Relaxed crystal structures

CuAuAl2Te4 (I-4), relaxed in r2SCAN:
{"group": "I-4", "cell": {"a": 6.147, "c": 12.122}, "sites": [["Cu", "2a", 0, 0, 0], ["Au", "2c", 0, 0.5, 0.25], ["Al", "2b", 0, 0, 0.5], ["Al", "2d", 0, 0.5, 0.75], ["Te", "8g", 0.2471, 0.261, 0.6201]]}

NaAlSn2Sb4 (I-4), relaxed in r2SCAN:
{"group": "I-4", "cell": {"a": 6.512, "c": 13.136}, "sites": [["Na", "2a", 0, 0, 0], ["Al", "2c", 0, 0.5, 0.25], ["Sn", "2b", 0, 0, 0.5], ["Sn", "2d", 0, 0.5, 0.75], ["Sb", "8g", 0.2571, 0.2357, 0.6301]]}

HgAl2GeSb4 (I-4), relaxed in r2SCAN:
{"group": "I-4", "cell": {"a": 6.245, "c": 12.499}, "sites": [["Hg", "2a", 0, 0, 0], ["Ge", "2c", 0, 0.5, 0.25], ["Al", "2b", 0, 0, 0.5], ["Al", "2d", 0, 0.5, 0.75], ["Sb", "8g", 0.2438, 0.2407, 0.6268]]}

CdAl2SnSb4 (I-4), relaxed in r2SCAN:
{"group": "I-4", "cell": {"a": 6.351, "c": 12.686}, "sites": [["Cd", "2a", 0, 0, 0], ["Sn", "2c", 0, 0.5, 0.25], ["Al", "2b", 0, 0, 0.5], ["Al", "2d", 0, 0.5, 0.75], ["Sb", "8g", 0.2305, 0.2519, 0.6227]]}

AuAlSi2As4 (I-4), relaxed in r2SCAN:
{"group": "I-4", "cell": {"a": 5.669, "c": 11.017}, "sites": [["Au", "2a", 0, 0, 0], ["Al", "2c", 0, 0.5, 0.25], ["Si", "2b", 0, 0, 0.5], ["Si", "2d", 0, 0.5, 0.75], ["As", "8g", 0.2316, 0.2461, 0.6253]]}

CuAuGaAlTe4 (I-4), relaxed in r2SCAN:
{"group": "I-4", "cell": {"a": 6.097, "c": 12.337}, "sites": [["Cu", "2a", 0, 0, 0], ["Au", "2b", 0, 0, 0.5], ["Ga", "2c", 0, 0.5, 0.25], ["Al", "2d", 0, 0.5, 0.75], ["Te", "8g", 0.2605, 0.262, 0.6232]]}

AgAuGaAlTe4 (I-4), relaxed in r2SCAN:
{"group": "I-4", "cell": {"a": 6.144, "c": 12.871}, "sites": [["Ag", "2a", 0, 0, 0], ["Au", "2b", 0, 0, 0.5], ["Ga", "2c", 0, 0.5, 0.25], ["Al", "2d", 0, 0.5, 0.75], ["Te", "8g", 0.2471, 0.2486, 0.63]]}

CuAuInAlTe4 (I-4), relaxed in r2SCAN:
{"group": "I-4", "cell": {"a": 6.229, "c": 12.413}, "sites": [["Cu", "2a", 0, 0, 0], ["Au", "2b", 0, 0, 0.5], ["In", "2c", 0, 0.5, 0.25], ["Al", "2d", 0, 0.5, 0.75], ["Te", "8g", 0.2482, 0.2745, 0.6187]]}
